Relaxed structures from a DFT study of Cu on Zn's site at the coherent twin boundary on (111) in ZnTe (F-43m)

They can include metastable forms and reference structures, such as a clean host or a free molecule. Learned potentials proposed many of the starting structures, and made any amorphous part.

A guest at one site (CuTe120Zn119, charge -1), relaxed in r2SCAN:
240
Lattice="12.9704 -7.4884 0 0 14.9769 0 0 0 35.3345" pbc="T T T"
Te 6.486 -3.745 2.635
Te 10.809 -3.745 2.636
Te 0 0 2.636
Te 4.323 0 2.636
Te 8.647 0 2.634
Te 2.161 3.744 2.636
Te 6.485 3.744 2.635
Te 10.809 3.745 2.636
Te 0 7.489 2.635
Te 4.323 7.488 2.634
Te 8.647 7.488 2.636
Te 2.162 11.233 2.636
Zn 8.647 -4.993 3.528
Zn 2.161 -1.248 3.531
Zn 6.485 -1.248 3.526
Zn 10.808 -1.248 3.526
Zn 0 2.495 3.531
Zn 4.323 2.496 3.528
Zn 8.647 2.496 3.526
Zn 2.162 6.24 3.526
Zn 6.485 6.24 3.526
Zn 10.809 6.241 3.531
Zn 0 9.985 3.528
Zn 4.323 9.984 3.526
Te 8.649 -4.994 6.167
Te 2.161 -1.248 6.169
Te 6.486 -1.249 6.165
Te 10.808 -1.247 6.165
Te 0 2.495 6.169
Te 4.321 2.495 6.167
Te 8.646 2.495 6.165
Te 2.162 6.241 6.165
Te 6.484 6.24 6.165
Te 10.809 6.24 6.169
Te 0 9.987 6.167
Te 4.324 9.984 6.165
Zn 10.81 -6.241 7.077
Zn 4.324 -2.496 7.065
Zn 8.648 -2.497 7.064
Zn 2.16 1.247 7.077
Zn 6.484 1.248 7.064
Zn 10.809 1.249 7.064
Zn 0 4.992 7.065
Zn 4.323 4.991 7.064
Zn 8.647 4.992 7.065
Zn 2.161 8.737 7.064
Zn 6.486 8.736 7.064
Zn 0 12.482 7.077
Te 10.818 -6.246 9.718
Te 4.323 -2.496 9.709
Te 8.651 -2.499 9.711
Te 2.152 1.242 9.718
Te 6.48 1.245 9.711
Te 10.808 1.253 9.711
Te 0 4.992 9.708
Te 4.319 4.989 9.711
Te 8.646 4.992 9.709
Te 2.161 8.742 9.711
Te 6.49 8.734 9.711
Te 0 12.491 9.718
Zn 8.659 -5 10.607
Zn 6.486 -1.255 10.601
Zn 10.813 -1.244 10.601
Zn 4.31 2.488 10.607
Zn 8.64 2.498 10.601
Zn 2.156 6.244 10.601
Zn 6.483 6.234 10.601
Zn 0 9.999 10.607
Zn 4.329 9.986 10.601
Zn 2.168 -1.253 10.653
Zn 0 2.504 10.652
Zn 10.801 6.236 10.653
Te 8.66 -5 13.244
Te 6.485 -1.251 13.24
Te 10.81 -1.247 13.24
Te 4.31 2.488 13.244
Te 8.645 2.497 13.24
Te 2.16 6.242 13.24
Te 6.485 6.238 13.24
Te 0 10 13.244
Te 4.325 9.985 13.24
Te 2.104 -1.215 13.262
Te 0 2.429 13.262
Te 10.867 6.274 13.262
Zn 6.498 -3.752 14.106
Zn 10.858 -3.763 14.092
Cu 0 0 14.119
Zn 4.283 -0.033 14.092
Zn 8.647 0 14.109
Zn 2.113 3.726 14.092
Zn 6.472 3.737 14.106
Zn 10.799 3.796 14.092
Zn 0 7.503 14.106
Zn 4.323 7.488 14.109
Zn 8.687 7.455 14.092
Zn 2.17 11.284 14.092
Te 0 0 16.696
Te 10.811 -3.755 16.756
Te 6.485 -3.744 16.762
Te 4.313 0.003 16.756
Te 8.647 0 16.763
Te 2.159 3.734 16.756
Te 6.485 3.744 16.762
Te 10.816 3.751 16.756
Te 0 7.488 16.761
Te 4.323 7.488 16.763
Te 8.657 7.492 16.756
Te 2.154 11.24 16.756
Zn 10.855 -6.267 17.626
Zn 4.315 -2.492 17.626
Zn 8.657 -2.503 17.628
Zn 2.115 1.221 17.626
Zn 6.474 1.242 17.629
Zn 10.809 1.26 17.629
Zn 0 4.983 17.626
Zn 4.313 4.985 17.629
Zn 8.655 4.997 17.626
Zn 2.16 8.749 17.628
Zn 6.496 8.731 17.629
Zn -0.001 12.534 17.626
Te 10.808 -6.24 20.292
Te 4.321 -2.495 20.288
Te 8.646 -2.497 20.289
Te 2.162 1.248 20.292
Te 6.484 1.249 20.289
Te 10.809 1.248 20.289
Te 0 4.99 20.288
Te 4.323 4.991 20.289
Te 8.649 4.993 20.289
Te 2.16 8.737 20.289
Te 6.485 8.737 20.289
Te 0 12.48 20.292
Zn 8.65 -4.995 21.166
Zn 2.157 -1.246 21.167
Zn 6.484 -1.249 21.163
Zn 10.809 -1.249 21.163
Zn 0 2.491 21.166
Zn 4.32 2.494 21.166
Zn 8.647 2.498 21.163
Zn 2.16 6.239 21.163
Zn 6.486 6.24 21.163
Zn 10.813 6.243 21.167
Zn -0.001 9.989 21.166
Zn 4.323 9.986 21.163
Te 8.646 -4.992 23.824
Te 2.162 -1.248 23.825
Te 6.485 -1.248 23.821
Te 10.808 -1.249 23.821
Te 0 2.496 23.825
Te 4.325 2.497 23.824
Te 8.647 2.496 23.822
Te 2.162 6.24 23.821
Te 6.485 6.24 23.822
Te 10.808 6.24 23.825
Te 0 9.983 23.824
Te 4.323 9.985 23.821
Zn 6.484 -3.744 24.707
Zn 10.808 -3.745 24.707
Zn 0 0 24.707
Zn 4.323 0 24.707
Zn 8.647 0 24.705
Zn 2.162 3.744 24.707
Zn 6.486 3.745 24.707
Zn 10.809 3.744 24.707
Zn 0 7.487 24.707
Zn 4.323 7.488 24.705
Zn 8.647 7.489 24.707
Zn 2.161 11.233 24.707
Te 6.485 -3.744 27.371
Te 10.808 -3.744 27.371
Te 0 0 27.372
Te 4.324 0 27.371
Te 8.647 0 27.37
Te 2.162 3.744 27.371
Te 6.486 3.744 27.371
Te 10.809 3.744 27.371
Te 0 7.488 27.371
Te 4.324 7.488 27.37
Te 8.647 7.489 27.371
Te 2.162 11.232 27.371
Zn 8.647 -4.992 28.257
Zn 2.162 -1.248 28.258
Zn 6.485 -1.248 28.258
Zn 10.808 -1.248 28.257
Zn 0 2.496 28.257
Zn 4.324 2.496 28.257
Zn 8.647 2.496 28.258
Zn 2.162 6.24 28.257
Zn 6.485 6.241 28.258
Zn 10.809 6.24 28.257
Zn 0 9.984 28.257
Zn 4.323 9.984 28.258
Te 8.647 -4.992 30.906
Te 2.162 -1.248 30.906
Te 6.485 -1.248 30.906
Te 10.809 -1.248 30.906
Te 0 2.496 30.906
Te 4.323 2.496 30.906
Te 8.647 2.496 30.906
Te 2.162 6.24 30.906
Te 6.485 6.24 30.906
Te 10.808 6.24 30.906
Te 0 9.984 30.906
Te 4.324 9.984 30.906
Zn 10.809 -6.24 31.791
Zn 4.324 -2.496 31.791
Zn 8.647 -2.496 31.791
Zn 2.162 1.248 31.791
Zn 6.485 1.248 31.791
Zn 10.809 1.248 31.791
Zn 0 4.992 31.791
Zn 4.323 4.992 31.791
Zn 8.647 4.992 31.791
Zn 2.162 8.737 31.791
Zn 6.485 8.736 31.791
Zn 0 12.481 31.791
Te 10.809 -6.241 34.438
Te 4.323 -2.496 34.438
Te 8.647 -2.497 34.438
Te 2.162 1.248 34.438
Te 6.485 1.248 34.438
Te 10.809 1.248 34.438
Te 0 4.992 34.438
Te 4.323 4.992 34.438
Te 8.647 4.992 34.438
Te 2.162 8.737 34.438
Te 6.486 8.736 34.438
Te 0 12.481 34.438
Zn 6.485 -3.744 35.327
Zn 10.809 -3.745 35.327
Zn 0 0 35.328
Zn 4.323 0 35.327
Zn 8.647 0 35.326
Zn 2.162 3.744 35.327
Zn 6.485 3.744 35.327
Zn 10.809 3.744 35.327
Zn 0 7.488 35.327
Zn 4.324 7.488 35.326
Zn 8.647 7.488 35.327
Zn 2.162 11.233 35.327

A guest at one site (CuTe120Zn119, charge -1), relaxed in r2SCAN:
240
Lattice="12.9704 -7.4884 0 0 14.9769 0 0 0 35.3345" pbc="T T T"
Te 10.816 -3.751 2.619
Te 6.485 -3.744 2.624
Te 0 0.001 2.558
Te 4.313 -0.003 2.618
Te 8.647 0 2.626
Te 2.154 3.737 2.619
Te 6.485 3.744 2.624
Te 10.811 3.755 2.619
Te 0 7.489 2.624
Te 4.324 7.489 2.626
Te 8.657 7.486 2.619
Te 2.159 11.243 2.618
Zn 8.655 -4.996 3.489
Zn 10.81 -1.26 3.491
Zn 2.115 -1.221 3.488
Zn 6.474 -1.242 3.491
Zn 0 2.443 3.488
Zn 4.316 2.492 3.489
Zn 8.657 2.503 3.491
Zn 2.161 6.229 3.491
Zn 6.496 6.246 3.491
Zn 10.855 6.268 3.488
Zn 0 9.994 3.489
Zn 4.314 9.992 3.491
Te 8.649 -4.993 6.151
Te 2.162 -1.248 6.153
Te 6.485 -1.248 6.151
Te 10.81 -1.248 6.151
Te 0 2.497 6.154
Te 4.321 2.495 6.151
Te 8.647 2.498 6.151
Te 2.161 6.24 6.151
Te 6.486 6.24 6.151
Te 10.808 6.241 6.153
Te 0 9.987 6.151
Te 4.324 9.986 6.151
Zn 10.813 -6.242 7.034
Zn 4.32 -2.493 7.033
Zn 8.647 -2.497 7.031
Zn 2.158 1.246 7.034
Zn 6.484 1.249 7.031
Zn 10.81 1.249 7.031
Zn 0 4.988 7.034
Zn 4.323 4.991 7.031
Zn 8.651 4.995 7.034
Zn 2.161 8.738 7.03
Zn 6.487 8.737 7.03
Zn 0 12.486 7.034
Te 10.808 -6.24 9.703
Te 4.324 -2.497 9.702
Te 8.647 -2.496 9.699
Te 2.162 1.248 9.703
Te 6.485 1.248 9.699
Te 10.809 1.248 9.699
Te 0 4.993 9.702
Te 4.323 4.992 9.699
Te 8.646 4.992 9.702
Te 2.162 8.737 9.699
Te 6.485 8.737 9.699
Te 0 12.48 9.703
Zn 8.647 -4.992 10.584
Zn 2.162 -1.248 10.584
Zn 6.486 -1.248 10.583
Zn 10.808 -1.248 10.583
Zn 0 2.496 10.584
Zn 4.323 2.496 10.584
Zn 8.647 2.496 10.583
Zn 2.162 6.241 10.583
Zn 6.485 6.24 10.583
Zn 10.809 6.24 10.584
Zn 0 9.984 10.583
Zn 4.324 9.984 10.583
Te 8.647 -4.992 13.236
Te 2.162 -1.248 13.236
Te 6.486 -1.248 13.235
Te 10.808 -1.248 13.236
Te 0 2.496 13.237
Te 4.324 2.496 13.236
Te 8.647 2.496 13.236
Te 2.162 6.24 13.236
Te 6.485 6.241 13.236
Te 10.809 6.24 13.237
Te 0 9.984 13.236
Te 4.324 9.984 13.235
Zn 6.485 -3.744 14.117
Zn 10.809 -3.744 14.118
Zn 0 0 14.118
Zn 4.324 0 14.118
Zn 8.647 0 14.118
Zn 2.162 3.744 14.118
Zn 6.486 3.744 14.118
Zn 10.809 3.744 14.118
Zn 0 7.488 14.118
Zn 4.324 7.488 14.118
Zn 8.647 7.488 14.118
Zn 2.162 11.232 14.117
Te 6.485 -3.744 16.768
Te 10.809 -3.744 16.768
Te 0 0 16.768
Te 4.324 0 16.768
Te 8.647 0 16.768
Te 2.162 3.744 16.768
Te 6.486 3.744 16.768
Te 10.809 3.744 16.768
Te 0 7.488 16.768
Te 4.324 7.488 16.768
Te 8.647 7.488 16.768
Te 2.162 11.232 16.768
Zn 10.809 -6.241 17.654
Zn 4.323 -2.496 17.654
Zn 8.647 -2.497 17.654
Zn 2.162 1.248 17.654
Zn 6.485 1.248 17.654
Zn 10.809 1.248 17.654
Zn 0 4.992 17.654
Zn 4.324 4.992 17.654
Zn 8.647 4.992 17.654
Zn 2.162 8.736 17.654
Zn 6.485 8.736 17.654
Zn 0 12.48 17.654
Te 10.809 -6.241 20.301
Te 4.324 -2.496 20.3
Te 8.647 -2.497 20.3
Te 2.162 1.248 20.3
Te 6.486 1.248 20.3
Te 10.809 1.248 20.3
Te 0 4.992 20.301
Te 4.324 4.992 20.3
Te 8.647 4.992 20.301
Te 2.162 8.736 20.3
Te 6.486 8.736 20.3
Te 0 12.48 20.3
Zn 8.647 -4.993 21.19
Zn 2.162 -1.248 21.189
Zn 6.485 -1.248 21.189
Zn 10.809 -1.249 21.189
Zn 0 2.496 21.19
Zn 4.324 2.496 21.19
Zn 8.647 2.496 21.189
Zn 2.162 6.24 21.189
Zn 6.486 6.24 21.189
Zn 10.809 6.24 21.19
Zn 0 9.984 21.19
Zn 4.324 9.984 21.189
Te 8.647 -4.993 23.832
Te 2.162 -1.248 23.832
Te 6.485 -1.248 23.831
Te 10.809 -1.249 23.831
Te 0 2.495 23.832
Te 4.324 2.496 23.832
Te 8.648 2.496 23.831
Te 2.162 6.239 23.831
Te 6.486 6.241 23.831
Te 10.81 6.24 23.832
Te 0 9.984 23.832
Te 4.323 9.984 23.831
Zn 6.485 -3.744 24.728
Zn 10.809 -3.745 24.73
Zn 0 -0.001 24.732
Zn 4.323 -0.001 24.73
Zn 8.647 -0.001 24.729
Zn 2.162 3.743 24.73
Zn 6.486 3.744 24.728
Zn 10.809 3.744 24.73
Zn 0 7.487 24.728
Zn 4.324 7.488 24.729
Zn 8.648 7.488 24.73
Zn 2.162 11.233 24.73
Te 6.484 -3.743 27.376
Te 10.81 -3.747 27.378
Te 0 0 27.38
Te 4.321 0 27.378
Te 8.647 0 27.378
Te 2.161 3.742 27.378
Te 6.487 3.745 27.376
Te 10.811 3.746 27.378
Te 0 7.486 27.376
Te 4.324 7.488 27.378
Te 8.65 7.489 27.378
Te 2.16 11.234 27.378
Zn 8.645 -4.991 28.276
Zn 10.809 -1.251 28.274
Zn 2.16 -1.247 28.287
Zn 6.483 -1.247 28.274
Zn 0 2.494 28.287
Zn 4.326 2.497 28.276
Zn 8.65 2.497 28.274
Zn 2.162 6.237 28.274
Zn 6.488 6.242 28.274
Zn 10.811 6.241 28.287
Zn 0.001 9.982 28.276
Zn 4.321 9.986 28.274
Te 8.647 -4.992 30.908
Te 10.809 -1.253 30.91
Te 2.152 -1.243 30.918
Te 6.481 -1.245 30.91
Te 0 2.486 30.918
Te 4.323 2.496 30.909
Te 8.652 2.499 30.91
Te 2.162 6.235 30.91
Te 6.49 6.243 30.91
Te 10.818 6.246 30.918
Te 0 9.985 30.908
Te 4.319 9.987 30.91
Zn 10.802 -6.237 31.848
Zn 4.311 -2.489 31.801
Zn 8.641 -2.498 31.796
Zn 10.814 1.244 31.796
Zn 2.168 1.252 31.848
Zn 6.487 1.255 31.796
Zn 0 4.978 31.802
Zn 4.33 4.99 31.796
Zn 8.66 5 31.802
Zn 2.157 8.732 31.796
Zn 6.484 8.743 31.795
Zn 0 12.473 31.848
Te 4.311 -2.488 34.441
Te 8.645 -2.497 34.437
Te 10.811 1.247 34.437
Te 6.486 1.251 34.437
Te 0 4.977 34.441
Te 4.326 4.992 34.437
Te 8.66 5 34.441
Te 2.16 8.735 34.437
Te 6.485 8.739 34.436
Te 10.867 -6.274 34.459
Te 2.104 1.215 34.459
Te 0 12.548 34.459
Zn 10.8 -3.795 35.289
Zn 6.472 -3.737 35.303
Cu 0.001 0.001 35.316
Zn 4.283 0.033 35.289
Zn 8.647 0.001 35.306
Zn 2.17 3.693 35.289
Zn 6.498 3.752 35.303
Zn 10.858 3.763 35.289
Zn 0 7.474 35.303
Zn 4.324 7.489 35.306
Zn 8.687 7.522 35.289
Zn 2.113 11.252 35.289
